Relaxed structures from a DFT study of interstitial H near the interface of HfO2/SiO2 on Si0.75Ge0.25(001) strained to Si

They can include metastable forms and reference structures, such as a clean host or a free molecule. Learned potentials proposed many of the starting structures, and made any amorphous part.

A periodic cell (Ge44H9Hf66O260Si200, charge +1), relaxed in HSE06:
579
Lattice="10.8885 10.8885 0 -10.8885 10.8885 0 1.0626 -0.3853 38.1647" pbc="T T T"
O -7.976 13.662 0.013
O 2.852 13.641 0.099
O -2.582 18.981 0.108
O -2.562 8.127 0.153
Si -1.404 9.263 0.212
Si 4.049 14.743 0.233
Si -1.429 20.131 0.203
Si 1.642 1.76 0.333
Si 1.994 7.064 0.291
Si -6.805 9.38 0.284
Si 4.077 9.388 0.295
Si 1.605 12.627 0.339
Si 1.999 17.95 0.295
Si -3.673 6.977 0.413
Si -6.845 14.741 0.433
Si -3.695 17.848 0.419
Si -1.746 3.559 0.5
Si -3.362 12.676 0.512
Si 7.498 12.679 0.503
Si -1.735 14.449 0.511
Si 0.253 8.139 1.515
Ge -8.04 10.944 1.548
Si 0.245 19.026 1.504
Ge -5.292 8.175 1.642
Ge 5.593 8.185 1.649
Ge 2.834 10.941 1.557
Si 8.51 10.921 1.638
Si 5.681 13.662 1.623
Si 3.065 16.39 1.639
Ge -2.577 5.379 1.745
Si 3.025 5.54 1.711
Si -2.367 10.923 1.66
Si -5.163 13.634 1.683
Ge 0.086 2.758 1.758
Ge 0.079 13.637 1.78
Ge -2.574 16.268 1.75
Si 4.304 12.258 2.943
Ge 1.538 4.197 3.044
Si -1.071 6.781 2.962
Si -9.371 9.528 2.968
Si 1.526 9.523 2.982
Ge -3.871 9.605 2.985
Ge 7.024 9.611 2.991
Si -6.595 12.248 2.968
Ge 1.561 15.102 3.007
Si -1.067 17.675 2.965
Si -3.972 4.091 3.143
Si -6.554 6.797 3.11
Si 4.348 6.819 3.142
Si -1.108 1.282 3.161
Si -1.112 12.176 3.186
Si -3.951 14.993 3.176
Si -2.533 2.709 4.416
Ge -2.477 8.15 4.354
Si -7.975 8.201 4.364
Si 2.912 8.209 4.39
Si -5.266 10.923 4.396
Si 5.614 10.931 4.385
Ge -7.949 13.617 4.383
Si -2.526 13.596 4.446
Ge 2.939 13.619 4.36
Si 0.202 16.393 4.445
Ge -2.476 19.038 4.356
Si -5.238 5.471 4.519
Si 0.188 5.515 4.462
Si -10.625 10.842 4.473
Si 0.265 10.839 4.483
Si -5.236 16.363 4.541
Si 6.986 12.256 5.749
Si -1.161 4.088 5.787
Si 4.264 4.104 5.802
Si -3.845 6.826 5.826
Si 7.049 6.832 5.838
Si 1.57 6.856 5.765
Si -6.607 9.543 5.773
Si -1.142 9.514 5.777
Si 4.289 9.554 5.781
Si -9.301 12.248 5.816
Si -3.907 12.256 5.764
Si 1.595 12.255 5.809
Si -1.147 14.985 5.792
Si 4.263 14.991 5.785
Si 1.57 17.745 5.751
Si -1.139 20.405 5.775
Ge -2.527 10.886 7.141
Ge 8.361 10.889 7.134
Ge 5.62 13.606 7.144
Si 0.21 2.732 7.165
Si -2.483 5.468 7.178
Ge 2.905 5.48 7.17
Ge 0.184 8.149 7.182
Si -5.228 8.193 7.167
Si 5.661 8.197 7.174
Si -7.922 10.925 7.175
Si 2.967 10.933 7.177
Ge -5.27 13.605 7.158
Si 0.217 13.619 7.166
Si -2.476 16.357 7.183
Ge 2.907 16.368 7.158
Ge 0.188 19.036 7.175
Si -1.15 1.366 8.524
Ge -3.892 4.118 8.548
Si -6.568 6.815 8.539
Si 4.322 6.818 8.545
Si -1.147 12.256 8.524
Si 1.546 14.995 8.549
Si 1.541 4.103 8.553
Si -1.164 6.795 8.601
Si -3.88 9.534 8.562
Si 7.012 9.538 8.563
Ge -9.319 9.567 8.551
Ge 1.571 9.57 8.551
Si -6.595 12.256 8.591
Si 4.299 12.261 8.588
Ge -3.887 15.009 8.553
Si -1.16 17.687 8.601
Si 2.947 2.792 9.902
Si -5.261 5.47 9.947
Si -2.528 8.182 9.942
Si 8.363 8.184 9.943
Si -5.196 10.913 9.937
Si 0.146 10.893 9.915
Si 5.694 10.916 9.936
Si 11.034 10.892 9.914
Si 2.951 13.683 9.9
Si 0.207 5.445 9.953
Si 5.629 5.47 9.95
Ge -7.92 8.17 9.956
Ge 2.967 8.172 9.958
Ge -2.524 13.583 9.954
Ge 8.361 13.583 9.952
Si 0.21 16.334 9.952
Si 1.552 1.395 11.129
Si 1.554 12.285 11.127
Si -1.185 4.111 11.284
Si -3.906 6.831 11.28
Si 1.562 6.805 11.327
Si 6.985 6.832 11.28
Si -1.195 9.544 11.349
Si -6.511 9.555 11.286
Si 4.379 9.557 11.286
Si -1.182 15.001 11.283
Si 1.564 17.693 11.328
Si 4.306 4.112 11.356
Si 9.694 9.544 11.351
Si -3.886 12.228 11.398
Si 7.002 12.229 11.399
Si 4.307 15.002 11.357
Ge 0.17 2.655 12.544
Ge -7.931 10.991 12.501
Ge 2.958 10.992 12.501
Ge 0.173 13.544 12.543
Ge -2.56 5.475 12.685
Si 2.977 5.534 12.704
Ge -5.201 8.188 12.75
Si 0.205 8.178 12.677
Ge 5.688 8.189 12.75
Ge -2.559 16.364 12.685
Si 2.977 16.423 12.705
Si 0.206 19.067 12.677
Si -2.552 10.86 12.8
Si 8.337 10.861 12.8
Si -5.23 13.619 12.76
Si 5.659 13.62 12.76
Ge 1.563 4.074 13.88
Si -9.245 9.59 13.866
Si 1.643 9.591 13.865
Ge 1.564 14.963 13.881
Si -1.152 6.848 14.068
Si -6.604 12.219 14.067
Si -1.119 12.202 14.059
Si 4.284 12.219 14.067
Si 9.768 12.202 14.061
Si -3.907 14.992 14.149
Si -1.151 17.737 14.068
Si -6.653 6.914 14.184
Si 4.236 6.914 14.183
Si 6.981 14.992 14.151
Ge -3.853 9.519 14.348
Ge 7.035 9.519 14.348
Si 2.635 2.498 15.227
Si 0.018 5.208 15.22
Si 2.636 13.386 15.227
Si 0.018 16.096 15.221
Si 0.547 0.172 15.29
Si -2.185 2.965 15.31
Si -7.633 8.772 15.343
Si 3.255 8.771 15.342
Si 0.547 11.061 15.29
Si -2.185 13.854 15.308
Si -5.047 5.756 15.446
Si 5.842 5.756 15.445
Si -5.835 10.421 15.386
Si 5.054 10.421 15.386
Si -2.637 7.825 15.628
Si 8.252 7.825 15.627
O 1.561 1.374 15.726
O 1.561 12.263 15.726
O -1.083 4.098 15.777
O -1.083 14.987 15.776
O -3.824 6.743 15.884
O 7.066 6.743 15.883
H 0.777 5.815 16.332
H 0.778 16.704 16.332
O 3.057 3.292 16.574
O -2.728 13.088 16.645
O 8.16 13.087 16.647
O 3.057 14.18 16.575
O 0.305 10.24 16.692
O 0.304 21.129 16.693
O 2.476 8.649 16.812
H -5.594 10.849 16.794
H 5.293 10.848 16.794
O 2.477 19.538 16.813
O 5.126 5.392 16.862
O 5.126 16.281 16.863
O -1.988 8.066 17.12
O -1.988 18.955 17.12
Si 1.278 9.361 17.667
Si 1.278 20.25 17.667
Si 2.585 3.379 18.116
Si -3.031 13.6 18.148
Si 7.857 13.6 18.149
Si 2.585 14.267 18.116
O -4.423 14.421 18.057
O 6.466 14.421 18.057
O 1.066 3.98 18.228
O -0.846 5.912 18.164
O 1.066 14.868 18.228
O -0.847 16.8 18.163
Si 5.311 4.64 18.27
Si 5.311 15.529 18.27
Si -1.095 7.498 18.358
O 0.334 8.251 18.365
Si -1.096 18.386 18.358
O 0.334 19.139 18.366
O -1.669 3.473 18.629
O -1.669 14.361 18.628
O -8.225 12.794 18.744
O 2.664 12.793 18.744
O 3.822 4.215 18.778
Si -0.39 4.486 18.801
O -8.927 10.265 18.822
O 1.962 10.264 18.821
O 3.822 15.103 18.779
Si -0.39 15.374 18.8
O -3.417 12.377 19.106
O 7.47 12.379 19.11
O -4.948 5.562 19.444
O 5.94 5.563 19.444
Si -8.837 11.64 19.672
Si 2.053 11.64 19.672
O -1.868 7.744 19.79
O -1.869 18.632 19.789
O 0.546 1.252 20.04
O 0.548 12.139 20.041
O -4.232 10.071 20.125
O 6.654 10.072 20.128
O -0.18 4.71 20.375
Si -3.366 11.43 20.399
Si 7.521 11.431 20.402
O -0.181 15.599 20.373
O -1.776 11.134 20.612
O 9.111 11.135 20.613
Si -4.52 5.181 20.96
O -7.977 11.462 21.02
O 2.913 11.46 21.021
Si -4.521 16.07 20.959
Si -0.51 1.02 21.212
O -3.08 4.529 21.247
Si -0.51 11.908 21.212
O -3.081 15.418 21.247
Si -1.7 7.98 21.386
Hf -4.901 8.79 21.445
Hf 5.985 8.79 21.448
Si -1.701 18.868 21.385
O -5.627 15.047 21.591
O 5.263 15.046 21.592
O -4.529 6.652 21.662
O 6.358 6.652 21.662
O 3.233 5.759 21.832
O -0.545 8.941 21.784
O -3.836 12.097 21.785
O 7.052 12.097 21.788
O 3.234 16.647 21.828
O -0.546 19.829 21.782
Hf -1.189 4.455 21.982
O 4.143 8.227 22.05
Hf -1.19 15.343 21.981
O -0.867 2.404 22.055
O -6.743 8.226 22.05
O -0.867 13.292 22.055
O -1.583 6.566 22.231
O -3.051 8.548 22.195
O 7.837 8.547 22.195
O -1.583 17.454 22.23
O 2.836 3.148 22.328
O 1.547 7.705 22.314
O 2.837 14.035 22.327
O 1.548 18.596 22.308
Si 3.872 4.368 22.352
Si 3.872 15.256 22.35
O 0.15 0.275 22.492
Si 3.005 7.188 22.534
O 0.15 11.163 22.493
Si 3.006 18.075 22.531
O -5.478 10.249 22.73
O 5.408 10.25 22.734
Hf -7.769 11.923 22.927
Hf 3.12 11.923 22.927
O 0.374 4.802 23.308
Hf 0.69 9.235 23.292
O 0.374 15.689 23.307
Hf 0.691 20.122 23.289
O -8.301 9.959 23.442
O 2.587 9.959 23.445
Hf -3.327 6.625 23.481
Hf -3.327 17.515 23.48
Hf -4.323 11.732 23.673
Hf 6.566 11.732 23.677
O -6.012 12.819 23.725
O 4.875 12.816 23.731
O 1.573 1.82 23.881
O 1.573 12.707 23.88
O 3.828 4.595 24.008
O -4.433 5.001 23.988
O 3.828 15.484 24.006
O -4.434 15.89 23.988
Hf -0.464 1.541 24.103
O -2.048 4.859 24.106
Hf -0.464 12.43 24.104
O -2.049 15.747 24.104
O 3.335 7.206 24.208
O -5.021 7.598 24.21
O 5.867 7.599 24.209
O -2.496 12.867 24.159
O 8.393 12.867 24.16
O 3.335 18.093 24.204
Hf 1.83 3.829 24.331
Hf -6.453 9.185 24.277
Hf 4.434 9.188 24.283
Hf 1.831 14.716 24.331
O 0.56 7.827 24.824
O 0.56 18.713 24.818
Hf -0.477 6.03 24.884
O -2.176 7.432 24.94
O -0.257 10.612 24.895
O 10.629 10.611 24.893
Hf -0.478 16.918 24.881
O -2.177 18.321 24.939
O -4.68 10.149 25.047
Hf 5.027 5.913 25.149
O 6.207 10.15 25.051
Hf 5.027 16.799 25.149
O -7.188 11.219 25.228
O 3.698 11.215 25.236
Hf -3.402 14.49 25.171
Hf 7.487 14.49 25.174
O 0.101 3.061 25.416
O 0.102 13.949 25.416
O 1.361 5.48 25.614
O 1.36 16.368 25.612
O -4.33 12.561 25.681
O 6.56 12.56 25.684
Hf -6.366 13.075 25.856
Hf 4.522 13.07 25.862
O 2.7 13.892 26.05
O 2.699 3.005 26.05
O -5.316 14.892 26.096
O 5.572 14.89 26.096
Hf 2.142 7.312 26.168
O -7.194 8.769 26.178
O 3.696 8.768 26.186
Hf 2.142 18.2 26.164
O -4.204 6.263 26.491
O 6.683 6.265 26.491
O 3.74 6.02 26.67
O -2.287 9.759 26.676
O 8.598 9.761 26.676
O 3.739 16.909 26.668
O -1.115 5.991 26.764
O -1.115 16.88 26.761
Hf -2.599 7.572 26.937
Hf 8.289 7.574 26.935
Hf -0.369 10.422 26.945
Hf 10.516 10.423 26.943
Hf -4.069 10.635 26.903
Hf 6.816 10.639 26.909
O 1.445 0.769 27.019
O 1.27 9.116 27.037
O 1.449 11.656 27.027
O 1.268 20.005 27.028
O -2.915 3.747 27.071
Hf -7.88 10.466 27.059
Hf 3.012 10.464 27.073
O -2.916 14.634 27.069
O -0.968 1.451 27.204
O -0.968 12.338 27.201
Hf 0.924 2.707 27.309
Hf 0.925 13.594 27.31
O -6.214 11.791 27.508
O 4.681 11.784 27.511
O -4.393 8.818 27.719
O 6.498 8.819 27.725
Hf -4.391 4.911 28.054
Hf -4.391 15.801 28.052
O 1.924 6.891 28.228
O -0.925 7.925 28.181
O 1.922 17.778 28.223
O -0.924 18.815 28.175
O -3.641 12.02 28.335
O 7.249 12.02 28.34
O -0.513 3.905 28.362
O -0.515 14.795 28.36
O 2.228 3.777 28.48
Hf -2.028 13.38 28.53
Hf 8.86 13.38 28.536
O 2.228 14.661 28.48
Hf 3.364 5.463 28.647
O -5.995 14.564 28.632
O 4.894 14.564 28.633
Hf 3.364 16.348 28.648
O -2.875 6.164 28.706
O -2.872 17.051 28.704
Hf -0.943 5.851 28.899
Hf -0.94 16.742 28.894
O -5.687 6.39 29.005
O 5.202 6.392 29.007
O -8.128 9.701 29.021
O 2.762 9.703 29.041
O -0.28 10.322 29.03
O 10.61 10.319 29.03
Hf 0.817 8.503 29.136
Hf 0.822 19.392 29.127
Hf -5.31 12.76 29.342
Hf 5.583 12.763 29.355
O 0.915 1.856 29.526
Hf -5.131 8.325 29.545
Hf 5.759 8.326 29.549
O 0.902 12.749 29.531
O -3.602 14.347 29.565
O 7.284 14.342 29.569
O -5.505 10.47 29.801
O 5.393 10.473 29.81
O -7.164 12.386 30.073
O 3.719 12.387 30.06
O 0.161 6.929 30.276
O 0.162 17.822 30.271
Hf 2.347 2.961 30.356
O -1.645 12.748 30.428
O 9.256 12.747 30.427
Hf 2.344 13.849 30.36
O 2.884 5.1 30.537
O -3.522 8.215 30.536
O 7.363 8.193 30.544
O 2.876 15.986 30.534
Hf -7.3 10.346 30.67
Hf 3.602 10.36 30.684
Hf -0.012 11.364 30.742
Hf 10.881 11.365 30.738
O -1.36 4.633 30.919
O -1.353 15.517 30.925
O 0.88 9.35 31.048
O 0.912 20.24 31.039
O -6.488 8.47 31.055
O 4.413 8.475 31.07
O -5.039 13.376 31.394
O 5.847 13.366 31.404
Hf -2.962 14.117 31.542
Hf 7.915 14.114 31.553
O 1.947 0.84 31.772
O 1.056 3.678 31.821
O 1.935 11.719 31.762
O 1.06 14.56 31.832
Si -0.316 4.48 32.128
Si -3.19 8.407 32.1
Si 7.715 8.397 32.102
Si -0.308 15.369 32.134
O 3.502 3.384 32.225
O -3.822 4.911 32.248
O 3.507 14.267 32.218
Hf 0.254 7.854 32.297
O -3.805 15.8 32.263
Hf 0.273 18.74 32.288
O 2.386 7.207 32.424
O -1.732 7.85 32.368
O -1.026 10.987 32.448
O 9.879 10.975 32.439
O 2.392 18.093 32.419
O -1.716 18.721 32.355
O 7.467 9.94 32.48
O -3.441 9.951 32.486
Hf 2.494 5.183 32.603
Si -6.066 13.481 32.646
Hf 2.514 16.064 32.612
Si 4.822 13.474 32.67
O 0.343 5.798 32.775
O -3.091 12.599 32.806
O 7.813 12.585 32.797
O 0.348 16.689 32.774
O -4.392 7.583 32.916
O 6.528 7.577 32.944
O -7.659 9.841 32.866
O 3.203 9.829 32.869
O 4.239 11.997 33.041
O 4.733 5.945 33.102
Hf -6.836 7.942 33.12
Hf 4.045 7.948 33.118
Si -2.497 11.137 33.084
Si 8.41 11.126 33.085
O -6.633 12.021 33.085
O 4.727 16.832 33.109
O -1.114 3.568 33.242
Si 6.375 5.933 33.249
Si -8.138 11.358 33.151
Si 2.732 11.352 33.15
Si -4.513 5.932 33.251
O -1.11 14.461 33.252
O -5.453 14.192 33.999
O 5.422 14.184 34.01
O 0.304 8.691 34.1
O 0.275 19.583 34.092
O 1.943 0.786 34.477
O 1.908 11.667 34.465
O 2.446 5.185 34.575
O 2.431 16.075 34.576
O -3.702 5.84 34.664
O 8.262 10.94 34.709
O -2.665 10.954 34.713
O -3.753 16.681 34.707
Si -0.915 3.419 34.896
Si -0.903 14.307 34.902
O 3.426 7.591 34.984
O 3.398 18.491 34.974
O 0.617 2.874 35.247
O 0.613 13.757 35.259
O -1.265 4.891 35.442
O -1.619 7.445 35.416
O -2.105 13.386 35.444
O 8.797 13.368 35.435
O -1.277 15.779 35.449
O -1.657 18.33 35.419
O 3.482 2.56 35.523
Si -0.124 8.115 35.532
O 3.483 13.405 35.498
Si -5.806 13.633 35.478
Si 5.107 13.662 35.536
Si -0.148 19.001 35.521
Si 1.941 1.951 35.602
Si -2.405 6.047 35.627
Si 2.447 6.432 35.596
Si 1.954 12.827 35.602
Si -2.417 16.927 35.628
Si 2.427 17.326 35.592
Si -3.074 12.118 35.738
Si 7.802 12.109 35.719
O 6.193 12.439 35.666
O -4.697 12.49 35.743
O 0.948 6.963 35.901
O 0.913 17.84 35.873
H -4.813 15.483 36.597
O -0.071 9.188 36.783
O 5.44 14.651 36.792
O -5.443 14.758 36.774
O -0.093 20.067 36.776
O 1.897 1.255 37.058
O 2.87 5.852 37.065
O -3.023 5.98 37.125
O 1.868 12.126 37.057
O -3.082 16.817 37.125
O 2.833 16.762 37.065
H -5.098 9.567 37.238
O 8.11 11.648 37.227
O -2.775 11.65 37.24
H -0.198 3.619 37.346
H 5.792 9.568 37.25
H -0.199 14.505 37.353
O -6.87 7.912 37.987
O 4.04 7.89 37.986
